Relaxed structures from a DFT study of interstitial H near the interface of HfO2/SiO2 on Si0.75Ge0.25(001) strained to Si

They can include metastable forms and reference structures, such as a clean host or a free molecule. Learned potentials proposed many of the starting structures, and made any amorphous part.

A periodic cell (Ge22H5Hf33O130Si100, charge -1), relaxed in r2SCAN:
290
Lattice="10.8885 0 0 0 10.8885 0 1.0626 -0.3853 38.1647" pbc="T T T"
Si 9.343 3.579 0.087
O 8.421 8.047 0.151
Si 9.535 9.236 0.241
O 3.033 2.609 0.262
Si 4.216 3.729 0.263
Si 2.083 7.058 0.307
Si 4.218 9.312 0.375
Si 1.87 1.485 0.511
Si 7.737 1.852 0.468
Si 7.3 6.908 0.465
Si 0.344 8.118 1.532
Si 8.585 0.019 1.643
Ge 0.116 2.656 1.569
Si 5.86 2.692 1.633
Ge 8.481 5.225 1.626
Si 3.164 5.433 1.58
Ge 5.716 8.096 1.721
Ge 3.052 10.797 1.776
Ge 1.625 4.086 2.891
Si 9.892 6.7 2.922
Si 4.49 1.33 3.028
Ge 7.13 9.572 3.009
Si 9.898 1.256 3.13
Si 7.07 4.05 3.12
Si 4.406 6.708 3.118
Si 1.617 9.424 3.069
Ge 3.022 2.686 4.339
Ge 8.511 8.081 4.341
Si 8.472 2.651 4.41
Si 0.309 5.41 4.379
Si 3.006 8.089 4.421
Si 5.756 -0.021 4.451
Si 5.753 5.392 4.505
Si 0.341 10.8 4.485
Si 1.688 1.316 5.804
Si 7.118 1.319 5.783
Si 4.35 4.041 5.782
Si 9.84 4.035 5.769
Si 1.648 6.739 5.763
Si 7.128 6.768 5.817
Si 4.382 9.476 5.791
Si 9.836 9.452 5.777
Ge 5.705 2.653 7.143
Ge 8.467 -0.066 7.161
Si 3.053 -0.019 7.17
Si 0.304 2.675 7.163
Ge 3 5.401 7.178
Si 8.5 5.409 7.16
Ge 0.27 8.067 7.164
Si 5.753 8.126 7.18
Si 9.834 1.313 8.54
Ge 7.081 4.066 8.537
Ge 1.649 9.501 8.537
Si 4.38 1.313 8.589
Si 1.628 4.04 8.565
Si 9.801 6.738 8.6
Si 4.399 6.758 8.555
Si 7.094 9.478 8.574
Si 11.124 -0.062 9.921
Si 5.768 -0.029 9.941
Ge 8.434 2.642 9.949
Si 3.029 2.728 9.914
Si 0.282 5.388 9.955
Si 5.713 5.407 9.952
Ge 3.038 8.118 9.96
Si 8.441 8.123 9.952
Si 1.632 1.334 11.149
Si 9.769 4.058 11.29
Si 1.631 6.752 11.331
Si 7.057 6.775 11.297
Si 4.441 9.512 11.293
Si 7.072 1.291 11.403
Si 4.383 4.057 11.367
Si 9.77 9.488 11.362
Ge 3.032 0.052 12.532
Ge 11.118 2.601 12.549
Ge 8.401 5.42 12.704
Si 3.041 5.479 12.709
Ge 5.742 8.137 12.749
Si 11.164 8.122 12.694
Si 8.402 -0.078 12.804
Si 5.728 2.675 12.776
Ge 1.616 4.023 13.888
Si 1.703 9.545 13.891
Si 4.35 1.287 14.105
Si 9.819 1.274 14.077
Si 9.801 6.799 14.095
Si 7.039 4.059 14.173
Si 4.287 6.871 14.19
Ge 7.084 9.474 14.348
Si 2.685 2.457 15.243
Si 10.974 5.159 15.247
Si 0.593 0.129 15.303
Si 8.76 2.925 15.335
Si 5.884 5.72 15.45
Si 3.306 8.726 15.38
Si 5.112 10.366 15.422
Si 8.293 7.79 15.626
O 1.623 1.319 15.758
O 9.876 4.046 15.825
O 7.113 6.699 15.912
H 0.854 5.762 16.358
O 3.07 3.275 16.595
O 8.204 2.164 16.677
O 11.22 10.201 16.711
H 5.365 -0.105 16.833
O 5.124 5.386 16.861
O 2.518 8.619 16.858
O 8.93 8.065 17.123
Si 1.303 9.328 17.693
O 6.486 3.543 18.041
Si 2.594 3.359 18.134
Si 7.864 2.701 18.163
O 10.034 5.891 18.164
O 1.072 3.959 18.266
Si 5.316 4.636 18.268
Si 9.803 7.483 18.366
O 11.245 8.216 18.397
O 9.225 3.451 18.677
O 2.673 1.884 18.765
O 3.832 4.199 18.797
Si 10.501 4.476 18.822
O 1.96 10.244 18.859
O 7.432 1.493 19.123
O 5.933 5.567 19.442
Si 2.038 0.742 19.696
O 9.008 7.739 19.788
O 11.415 1.26 20.038
O 6.617 10.082 20.151
Si 7.491 0.552 20.421
O 10.703 4.74 20.396
O 9.085 0.261 20.624
Si 6.335 5.199 20.968
O 2.882 0.572 21.057
Si 10.356 1.042 21.215
O 7.778 4.545 21.258
Si 9.159 8.005 21.383
Hf 5.937 8.817 21.484
O 5.222 4.177 21.599
O 6.321 6.677 21.659
O 7.022 1.23 21.802
O 3.191 5.777 21.833
O 10.312 8.982 21.764
Hf 9.67 4.481 21.992
O 4.079 8.251 22.026
O 9.99 2.431 22.052
O 9.279 6.597 22.239
O 7.807 8.578 22.196
O 2.788 3.159 22.325
O 1.485 7.711 22.328
Si 3.826 4.381 22.356
O 11.023 0.308 22.498
Si 2.954 7.207 22.535
O 5.335 10.3 22.74
Hf 3.084 1.057 22.963
O 11.233 4.838 23.313
Hf 11.526 9.259 23.298
Hf 7.525 6.662 23.481
O 2.531 9.971 23.464
Hf 6.517 0.88 23.692
O 4.843 1.99 23.732
O 1.533 1.843 23.913
O 3.775 4.615 24.016
O 6.403 5.044 23.974
Hf 10.376 1.568 24.116
O 8.797 4.896 24.105
O 8.347 2.013 24.156
O 3.292 7.232 24.212
O 5.818 7.653 24.174
Hf 4.38 9.227 24.298
Hf 1.778 3.857 24.35
O 11.404 7.861 24.835
Hf 10.364 6.071 24.891
O 8.663 7.494 24.929
O 10.555 10.625 24.881
Hf 4.969 5.96 25.139
O 6.156 10.185 25.054
O 3.657 0.377 25.212
Hf 7.438 3.641 25.163
O 10.927 3.098 25.418
O 1.31 5.513 25.637
O 6.515 1.711 25.699
Hf 4.471 2.242 25.87
O 2.648 3.048 26.079
O 5.524 4.05 26.076
Hf 2.1 7.344 26.189
O 3.652 8.81 26.197
O 6.611 6.335 26.465
O 3.701 6.043 26.684
O 9.699 6.034 26.748
O 8.522 9.809 26.676
Hf 6.749 -0.192 26.919
Hf 8.224 7.634 26.93
Hf 10.449 10.45 26.94
O 1.371 0.805 26.973
O 1.222 9.152 27.028
O 7.92 3.82 27.051
Hf 2.938 10.512 27.073
O 9.833 1.48 27.197
Hf 0.862 2.748 27.332
O 4.612 0.946 27.505
O 6.398 8.879 27.72
Hf 6.425 4.975 28.03
O 9.909 7.991 28.149
O 10.31 3.958 28.327
O 1.903 6.95 28.25
O 7.173 1.19 28.35
Hf 8.792 2.552 28.531
O 2.139 3.849 28.501
O 4.806 3.741 28.579
Hf 3.315 5.498 28.69
O 7.929 6.253 28.674
Hf 9.862 5.898 28.897
O 5.151 6.442 29.028
O 2.688 9.818 29.04
O 10.546 10.363 29.005
Hf 11.654 8.548 29.138
Hf 5.487 1.948 29.336
O 0.839 1.898 29.454
O 7.187 3.523 29.532
Hf 5.673 8.395 29.55
O 5.33 10.558 29.832
O 3.608 1.579 30.022
O 10.976 6.972 30.254
O 9.209 1.959 30.414
Hf 2.221 3.003 30.381
O 7.298 8.331 30.519
O 2.85 5.091 30.59
Hf 10.805 0.519 30.704
Hf 3.547 10.445 30.71
O 9.379 4.789 30.766
O 4.279 8.531 31.033
O 11.698 9.384 31.032
O 5.704 2.607 31.361
Hf 7.77 3.275 31.546
O 1.766 0.92 31.812
O 11.73 3.741 31.757
Si 10.369 4.594 32.024
Si 7.568 8.407 32.113
O 9.722 -0.019 32.268
O 3.321 3.333 32.338
O 6.878 4.909 32.331
Hf 11.01 7.917 32.302
O 2.225 7.197 32.393
O 9.013 7.797 32.37
Si 4.697 2.545 32.646
Hf 2.326 5.173 32.648
O 7.31 9.91 32.628
O 4.196 0.98 32.715
O 7.672 1.643 32.665
O 11.065 5.843 32.768
O 6.293 7.582 32.807
O 2.984 9.825 32.859
Si 8.33 0.227 33.037
O 9.341 3.752 33.013
Si 2.654 0.499 33.136
O 4.518 5.941 33.12
Hf 3.872 7.964 33.088
Si 6.162 5.972 33.274
O 5.279 3.029 34.08
O 11.037 8.751 34.091
O 8.515 0.142 34.649
O 2.254 0.982 34.578
O 2.309 5.196 34.63
O 10.947 2.988 34.739
Si 9.479 3.602 34.701
O 6.866 6.048 34.738
O 3.218 7.664 34.941
O 9.282 5.088 35.237
O 8.293 2.696 35.272
O 9.048 7.625 35.44
Si 10.599 8.179 35.539
O 6.246 1.143 35.636
Si 5.176 2.365 35.61
H 11.472 2.976 35.565
Si 8.221 6.238 35.639
Si 2.275 6.505 35.609
Si 7.875 1.182 35.702
H 2.342 3.852 35.732
O 11.623 6.95 35.825
Si 2.95 1.664 35.917
O 2.161 3.044 36.259
O 5.558 3.466 36.776
O 10.792 9.214 36.799
O 2.626 0.617 37.117
O 2.759 5.967 37.053
O 8.346 0.808 37.172
O 7.744 6.074 37.172
H 5.926 9.575 37.369
O 4.158 7.867 37.989

A periodic cell (Ge22H5Hf33O130Si100, charge +1), relaxed in r2SCAN:
290
Lattice="10.8885 0 0 0 10.8885 0 1.0626 -0.3853 38.1647" pbc="T T T"
O 2.836 2.771 0.064
O 8.312 8.131 0.108
Si 4.045 3.866 0.239
Si 9.457 9.286 0.213
Si 4.065 9.391 0.293
Si 1.602 1.746 0.357
Si 7.201 6.985 0.412
Si 1.989 7.075 0.355
Si 7.495 1.802 0.508
Si 9.135 3.57 0.501
Si 0.228 8.16 1.523
Ge 2.832 0.058 1.562
Si 5.67 2.779 1.621
Ge 5.587 8.186 1.639
Si 8.503 0.054 1.658
Ge 8.3 5.396 1.742
Si 3.069 5.504 1.661
Ge 0.065 2.759 1.775
Si 4.292 1.383 2.956
Ge 1.551 4.213 3.015
Si 9.799 6.798 2.977
Si 1.515 9.533 2.99
Ge 7.012 9.616 2.988
Si 6.912 4.098 3.144
Si 4.335 6.813 3.124
Si 9.764 1.299 3.187
Si 5.609 0.048 4.389
Ge 2.928 2.741 4.374
Si 8.342 2.72 4.437
Si 0.197 5.516 4.446
Si 2.908 8.206 4.382
Ge 8.396 8.165 4.365
Si 0.255 -0.035 4.486
Si 5.649 5.479 4.525
Si 1.585 1.375 5.819
Si 6.974 1.375 5.765
Si 4.255 4.113 5.796
Si 9.729 4.103 5.789
Si 7.037 6.836 5.838
Si 1.563 6.86 5.767
Si 9.737 9.527 5.787
Si 4.28 9.555 5.781
Ge 8.353 0.011 7.147
Si 2.963 0.049 7.178
Si 0.205 2.741 7.17
Ge 5.609 2.725 7.154
Ge 2.903 5.489 7.172
Si 8.406 5.479 7.182
Si 5.653 8.202 7.176
Ge 11.066 8.155 7.18
Si 9.733 1.379 8.536
Si 4.291 1.378 8.595
Si 1.54 4.113 8.557
Ge 6.996 4.127 8.55
Si 4.312 6.827 8.555
Si 9.721 6.806 8.608
Si 7.005 9.543 8.57
Ge 1.566 9.574 8.553
Si 5.688 0.036 9.941
Si 11.033 0.01 9.919
Si 2.945 2.801 9.908
Ge 8.354 2.707 9.958
Si 5.629 5.476 9.953
Si 11.092 5.455 9.957
Ge 2.958 8.182 9.964
Si 8.358 8.192 9.951
Si 1.55 1.403 11.139
Si 9.698 4.121 11.292
Si 1.557 6.813 11.335
Si 6.982 6.837 11.295
Si 4.369 9.569 11.295
Si 6.998 1.35 11.404
Si 4.306 4.12 11.364
Si 9.692 9.551 11.361
Ge 2.955 0.113 12.515
Ge 11.052 2.665 12.551
Si 2.972 5.539 12.709
Ge 8.331 5.483 12.7
Si 11.092 8.187 12.689
Si 8.332 -0.017 12.806
Si 5.657 2.737 12.769
Ge 5.678 8.198 12.755
Ge 1.558 4.077 13.891
Si 1.642 9.602 13.883
Si 4.285 1.335 14.083
Si 9.766 1.325 14.072
Si 9.74 6.855 14.086
Si 6.982 4.108 14.165
Si 4.232 6.915 14.19
Ge 7.029 9.53 14.357
Si 2.637 2.506 15.234
Si 10.916 5.217 15.24
Si 0.543 0.182 15.306
Si 8.71 2.977 15.324
Si 5.836 5.763 15.449
Si 3.253 8.771 15.359
Si 5.048 10.421 15.411
Si 8.246 7.839 15.63
O 1.566 1.38 15.756
O 9.815 4.107 15.814
O 7.058 6.754 15.897
H 0.797 5.829 16.344
O 3.07 3.312 16.577
O 8.168 2.201 16.661
O 11.18 10.247 16.712
H 5.285 -0.035 16.819
O 2.464 8.643 16.829
O 5.111 5.41 16.87
O 8.89 8.08 17.13
Si 1.266 9.359 17.678
Si 2.593 3.384 18.117
O 6.469 3.552 18.065
Si 7.855 2.719 18.158
O 1.066 3.971 18.233
O 10.026 5.908 18.163
Si 5.307 4.655 18.273
Si 9.781 7.498 18.36
O 11.211 8.251 18.391
O 2.688 1.904 18.739
O 9.222 3.465 18.664
O 3.821 4.224 18.8
Si 10.5 4.486 18.799
O 1.955 10.261 18.837
O 7.454 1.498 19.117
O 5.939 5.584 19.447
Si 2.061 0.758 19.666
O 8.998 7.73 19.797
O 0.561 1.284 20.035
O 6.668 10.07 20.135
Si 7.531 0.547 20.402
O 10.728 4.733 20.375
O 9.124 0.251 20.605
O 2.919 0.572 21.024
Si 6.375 5.184 20.954
Si 10.391 1.032 21.2
O 7.822 4.538 21.244
Si 9.19 7.986 21.386
Hf 5.995 8.79 21.448
O 5.276 4.148 21.588
O 6.364 6.651 21.673
O 7.068 1.213 21.795
O 3.244 5.754 21.818
O 10.347 8.959 21.758
Hf 9.713 4.462 21.969
O 10.025 2.412 22.056
O 4.146 8.229 22.063
O 9.325 6.577 22.248
O 7.842 8.556 22.212
O 2.835 3.141 22.318
Si 3.879 4.359 22.337
O 1.542 7.698 22.303
O 11.062 0.285 22.481
Si 3.004 7.179 22.524
O 5.399 10.262 22.724
Hf 3.13 1.031 22.924
O 11.282 4.811 23.302
Hf 0.689 9.236 23.273
O 2.583 9.955 23.447
Hf 7.572 6.62 23.477
Hf 6.569 0.843 23.673
O 4.887 1.943 23.73
O 1.587 1.815 23.899
O 3.835 4.588 24.001
O 6.461 4.99 23.981
Hf 10.429 1.541 24.091
O 8.849 4.854 24.111
O 8.4 1.974 24.163
O 3.33 7.195 24.204
O 5.872 7.596 24.207
Hf 1.839 3.828 24.32
Hf 4.437 9.18 24.267
O 11.447 7.827 24.812
Hf 10.416 6.026 24.878
O 8.713 7.44 24.942
O 10.627 10.605 24.882
O 6.212 10.137 25.041
Hf 5.034 5.911 25.13
O 3.707 0.33 25.226
Hf 7.499 3.595 25.166
O 10.985 3.07 25.41
O 1.364 5.477 25.622
O 6.568 1.662 25.697
Hf 4.529 2.19 25.86
O 2.705 3.015 26.061
O 5.579 4.002 26.102
Hf 2.137 7.321 26.144
O 3.704 8.764 26.18
O 6.685 6.265 26.491
O 3.742 6.013 26.651
O 8.603 9.756 26.675
O 9.774 5.985 26.762
Hf 6.823 -0.251 26.893
Hf 8.289 7.571 26.929
Hf 10.52 10.419 26.928
O 1.449 0.773 27.013
O 1.268 9.115 27.022
Hf 3.018 10.469 27.049
O 7.984 3.744 27.068
O 9.919 1.448 27.191
Hf 0.922 2.712 27.288
O 4.677 0.898 27.515
O 6.487 8.817 27.713
Hf 6.5 4.903 28.045
O 1.925 6.89 28.214
O 9.963 7.923 28.185
O 7.254 1.119 28.347
O 10.378 3.901 28.366
Hf 8.864 2.484 28.527
O 2.216 3.788 28.486
O 4.882 3.671 28.635
Hf 3.371 5.466 28.59
O 8.011 6.151 28.713
Hf 9.945 5.846 28.899
O 5.196 6.388 28.996
O 2.762 9.696 29.021
O 10.607 10.318 29.025
Hf 0.821 8.497 29.125
Hf 5.586 1.865 29.349
O 0.913 1.847 29.515
Hf 5.747 8.324 29.528
O 7.283 3.45 29.564
O 5.385 10.467 29.82
O 3.716 1.486 30.057
Hf 2.344 2.936 30.331
O 11.058 6.925 30.282
O 9.265 1.868 30.43
O 2.885 5.16 30.52
O 7.35 8.188 30.53
Hf 10.873 0.467 30.732
Hf 3.579 10.35 30.669
O 9.527 4.652 30.923
O 0.912 9.347 31.044
O 4.391 8.457 31.06
O 5.846 2.469 31.399
Hf 7.919 3.223 31.542
O 1.927 0.845 31.762
O 1.078 3.705 31.793
Si 10.587 4.496 32.12
Si 7.673 8.383 32.098
O 3.514 3.402 32.208
O 7.03 4.902 32.225
Hf 11.123 7.87 32.292
O 9.848 0.04 32.413
O 2.389 7.239 32.44
O 9.131 7.812 32.369
Hf 2.553 5.231 32.469
O 7.42 9.926 32.489
Si 4.828 2.599 32.67
O 7.814 1.694 32.793
O 11.267 5.805 32.785
O 6.445 7.561 32.907
O 3.209 9.84 32.877
Si 8.386 0.22 33.079
Si 2.727 0.477 33.149
O 4.229 1.135 33.065
O 4.666 5.918 33.108
Hf 4.075 7.979 33.095
O 9.801 3.565 33.231
Si 6.335 5.902 33.248
O 5.429 3.327 34.004
O 11.156 8.727 34.084
O 1.885 0.782 34.462
O 8.261 0.037 34.703
O 2.369 5.191 34.662
O 7.156 5.817 34.655
Si 9.993 3.436 34.889
H 1.763 4.506 35.01
O 3.416 7.588 34.969
O 11.6 2.996 35.219
O 8.864 2.448 35.429
O 9.622 4.912 35.412
O 9.221 7.464 35.384
O 3.488 2.542 35.477
Si 5.129 2.795 35.537
Si 10.699 8.169 35.521
O 6.222 1.577 35.65
Si 1.977 1.926 35.61
Si 8.457 6.053 35.62
Si 7.827 1.213 35.722
Si 2.417 6.549 35.682
O 11.783 7.009 35.883
O 5.438 3.791 36.786
O 10.771 9.233 36.769
O 1.859 1.239 37.057
O 2.798 5.886 37.101
O 7.853 5.972 37.117
O 8.121 0.751 37.226
H 5.766 9.572 37.238
H 10.679 3.612 37.336
O 4.006 7.907 37.978

A periodic cell (Ge22H5Hf33O130Si100, charge +1), relaxed in r2SCAN:
290
Lattice="10.8885 0 0 0 10.8885 0 1.0626 -0.3853 38.1647" pbc="T T T"
O 2.832 2.743 0.081
O 8.308 8.137 0.124
Si 9.456 9.287 0.212
Si 1.579 1.722 0.33
Si 4.031 3.84 0.254
Si 4.069 9.384 0.276
Si 7.207 6.976 0.401
Si 2.003 7.083 0.407
Si 7.504 1.796 0.483
Si 9.141 3.566 0.486
Ge 2.82 0.041 1.54
Si 0.203 8.14 1.521
Si 5.679 2.761 1.608
Ge 5.586 8.174 1.625
Si 8.498 0.051 1.653
Ge 8.296 5.381 1.733
Si 3.059 5.473 1.688
Ge 0.057 2.736 1.765
Si 4.284 1.366 2.937
Ge 1.528 4.184 3.024
Si 9.79 6.77 2.98
Si 1.523 9.51 2.979
Ge 7.007 9.606 2.978
Si 6.908 4.087 3.136
Si 4.336 6.811 3.121
Si 9.758 1.286 3.186
Si 5.603 0.037 4.378
Ge 2.927 2.721 4.368
Si 8.335 2.707 4.433
Si 2.905 8.191 4.384
Ge 8.391 8.155 4.357
Si 0.189 5.499 4.454
Si 5.643 5.463 4.519
Si 0.248 10.831 4.474
Si 1.58 1.354 5.81
Si 6.966 1.361 5.76
Si 4.25 4.098 5.792
Si 9.719 4.086 5.791
Si 1.559 6.845 5.768
Si 7.032 6.822 5.83
Si 4.278 9.545 5.777
Si 9.733 9.511 5.783
Ge 8.348 -0.003 7.142
Si 2.957 0.034 7.175
Si 0.2 2.723 7.164
Ge 5.604 2.712 7.152
Ge 2.899 5.473 7.17
Si 8.398 5.466 7.18
Ge 11.061 8.141 7.18
Si 5.649 8.189 7.171
Si 9.728 1.364 8.533
Ge 6.989 4.114 8.549
Si 4.285 1.365 8.593
Si 1.534 4.096 8.554
Si 4.308 6.814 8.551
Si 9.714 6.792 8.607
Si 7.001 9.53 8.567
Ge 1.561 9.56 8.551
Si 5.683 0.022 9.938
Si 11.028 -0.004 9.917
Si 2.94 2.787 9.907
Si 8.352 8.178 9.949
Ge 8.35 2.694 9.955
Si 11.087 5.44 9.954
Si 5.623 5.463 9.951
Ge 2.954 8.168 9.962
Si 1.544 1.39 11.139
Si 9.693 4.107 11.292
Si 1.553 6.799 11.332
Si 6.977 6.824 11.295
Si 4.365 9.556 11.293
Si 6.993 1.337 11.402
Si 4.3 4.107 11.363
Si 9.687 9.538 11.359
Ge 2.95 0.101 12.514
Ge 11.047 2.652 12.552
Si 2.967 5.527 12.709
Ge 8.325 5.469 12.7
Si 11.088 8.174 12.686
Si 8.327 -0.03 12.805
Si 5.652 2.725 12.767
Ge 5.673 8.185 12.755
Ge 1.554 4.066 13.89
Si 1.637 9.589 13.88
Si 4.279 1.324 14.082
Si 9.76 1.312 14.072
Si 9.736 6.843 14.084
Si 6.975 4.096 14.166
Si 4.227 6.904 14.191
Ge 7.024 9.518 14.357
Si 2.632 2.496 15.236
Si 10.911 5.206 15.239
Si 0.537 0.169 15.306
Si 8.703 2.963 15.326
Si 3.248 8.761 15.36
Si 5.044 10.41 15.409
Si 5.83 5.751 15.452
Si 8.244 7.827 15.632
O 1.561 1.369 15.746
O 9.809 4.096 15.804
O 7.055 6.742 15.888
H 0.794 5.817 16.342
O 3.062 3.302 16.577
O 8.166 2.188 16.662
O 11.177 10.236 16.709
H 5.283 -0.044 16.815
O 2.461 8.637 16.827
O 5.104 5.405 16.871
O 8.889 8.07 17.127
Si 1.264 9.353 17.683
O 6.468 3.548 18.049
Si 2.588 3.375 18.122
Si 7.851 2.712 18.16
O 1.062 3.966 18.23
O 10.023 5.9 18.157
Si 5.306 4.648 18.276
Si 9.778 7.489 18.364
O 11.209 8.241 18.386
O 2.68 1.894 18.738
O 9.22 3.459 18.656
O 3.82 4.214 18.797
Si 10.497 4.481 18.804
O 1.952 10.256 18.837
O 7.443 1.495 19.117
O 5.941 5.576 19.446
Si 2.058 0.751 19.675
O 8.996 7.728 19.795
O 0.557 1.275 20.04
O 6.661 10.068 20.136
Si 7.525 0.544 20.405
O 10.725 4.73 20.376
O 9.12 0.252 20.599
O 2.918 0.566 21.028
Si 6.379 5.184 20.957
Si 10.384 1.029 21.206
O 7.825 4.532 21.235
Si 9.191 7.986 21.386
Hf 5.993 8.793 21.46
O 5.279 4.149 21.588
O 6.372 6.654 21.668
O 10.357 8.953 21.748
O 7.066 1.213 21.796
O 3.247 5.753 21.82
Hf 9.711 4.461 21.978
O 10.024 2.413 22.055
O 4.143 8.228 22.055
O 9.321 6.577 22.243
O 7.847 8.563 22.212
O 2.842 3.139 22.318
Si 3.883 4.359 22.342
O 1.542 7.693 22.309
O 11.045 0.28 22.488
Si 3.006 7.178 22.529
O 5.39 10.27 22.728
Hf 3.136 1.03 22.932
O 11.285 4.812 23.299
Hf 0.688 9.233 23.278
O 2.58 9.954 23.447
Hf 7.572 6.628 23.483
Hf 6.57 0.846 23.68
O 4.892 1.95 23.733
O 1.586 1.812 23.892
O 3.836 4.59 24.004
O 6.461 4.999 23.977
Hf 10.429 1.539 24.102
O 8.852 4.859 24.109
O 8.401 1.977 24.16
O 3.336 7.197 24.206
O 5.872 7.605 24.201
Hf 1.839 3.826 24.321
Hf 4.434 9.184 24.273
O 11.455 7.829 24.818
Hf 10.424 6.031 24.879
O 8.723 7.449 24.937
O 10.632 10.604 24.89
O 6.212 10.142 25.043
Hf 5.03 5.917 25.135
O 3.707 0.335 25.219
Hf 7.5 3.601 25.163
O 10.99 3.072 25.409
O 1.371 5.477 25.621
O 6.571 1.666 25.698
Hf 4.532 2.198 25.864
O 2.707 3.013 26.056
O 5.583 4.008 26.093
Hf 2.145 7.316 26.161
O 3.705 8.768 26.183
O 6.693 6.272 26.478
O 3.751 6.019 26.665
O 8.602 9.767 26.673
O 9.783 5.995 26.76
Hf 6.821 -0.242 26.897
Hf 8.295 7.582 26.925
Hf 10.52 10.422 26.939
O 1.45 0.777 27.014
O 1.272 9.119 27.027
Hf 3.017 10.474 27.05
O 7.99 3.752 27.061
O 9.92 1.454 27.189
Hf 0.929 2.717 27.295
O 4.68 0.9 27.51
O 6.494 8.815 27.701
Hf 6.502 4.913 28.036
O 1.925 6.894 28.228
O 9.968 7.939 28.178
O 7.258 1.132 28.342
O 10.383 3.911 28.359
Hf 8.87 2.494 28.526
O 2.228 3.787 28.481
O 4.891 3.673 28.615
Hf 3.37 5.469 28.634
O 8.017 6.164 28.701
Hf 9.95 5.856 28.895
O 5.215 6.389 29
O 2.758 9.711 29.021
O 10.608 10.332 29.035
Hf 0.822 8.512 29.13
Hf 5.59 1.884 29.343
O 0.91 1.858 29.519
Hf 5.779 8.321 29.522
O 7.284 3.462 29.554
O 5.404 10.47 29.805
O 3.725 1.499 30.055
Hf 2.347 2.954 30.346
O 11.054 6.94 30.284
O 9.26 1.876 30.432
O 2.901 5.118 30.538
O 7.392 8.201 30.517
Hf 10.879 0.487 30.745
Hf 3.603 10.361 30.654
O 9.525 4.664 30.896
O 4.406 8.454 31.028
O 0.903 9.361 31.051
O 5.834 2.511 31.395
Hf 7.915 3.243 31.533
O 1.942 0.853 31.761
O 1.048 3.691 31.799
Si 10.565 4.497 32.108
Si 7.705 8.421 32.083
O 3.485 3.379 32.232
O 7.073 4.931 32.227
Hf 11.152 7.862 32.285
O 2.397 7.21 32.411
O 9.165 7.875 32.391
O 7.436 9.967 32.448
O 9.86 0.1 32.458
Hf 2.497 5.182 32.569
Si 4.82 2.605 32.67
O 7.783 1.723 32.79
O 11.23 5.805 32.781
O 3.231 9.836 32.835
O 6.493 7.599 32.898
Hf 4.083 7.954 33.046
Si 8.375 0.259 33.074
Si 2.75 0.466 33.139
O 4.255 1.128 33.071
O 4.73 5.944 33.106
O 9.752 3.576 33.211
Si 6.381 5.945 33.237
O 5.412 3.331 34.014
O 11.266 8.644 34.122
O 1.919 0.739 34.465
O 2.439 5.219 34.573
O 7.203 5.854 34.649
O 8.178 0.074 34.698
Si 9.966 3.416 34.864
O 3.449 7.655 34.964
O 11.488 2.854 35.207
O 8.768 2.505 35.419
O 9.652 4.898 35.418
O 9.309 7.439 35.426
O 3.435 2.555 35.482
Si 5.057 2.827 35.534
Si 2.448 6.517 35.499
Si 1.923 1.921 35.578
Si 8.504 6.045 35.614
Si 10.79 8.127 35.56
Si 7.774 1.251 35.723
O 6.169 1.647 35.758
O 1.011 7.007 36.03
O 5.264 3.895 36.786
O 10.811 9.225 36.785
H 3.7 5.173 36.9
O 1.843 1.237 37.045
O 2.966 5.818 37.014
O 7.872 5.964 37.109
O 8.121 0.751 37.211
H 5.758 9.549 37.211
H 10.708 3.618 37.334
O 4.01 7.878 37.977
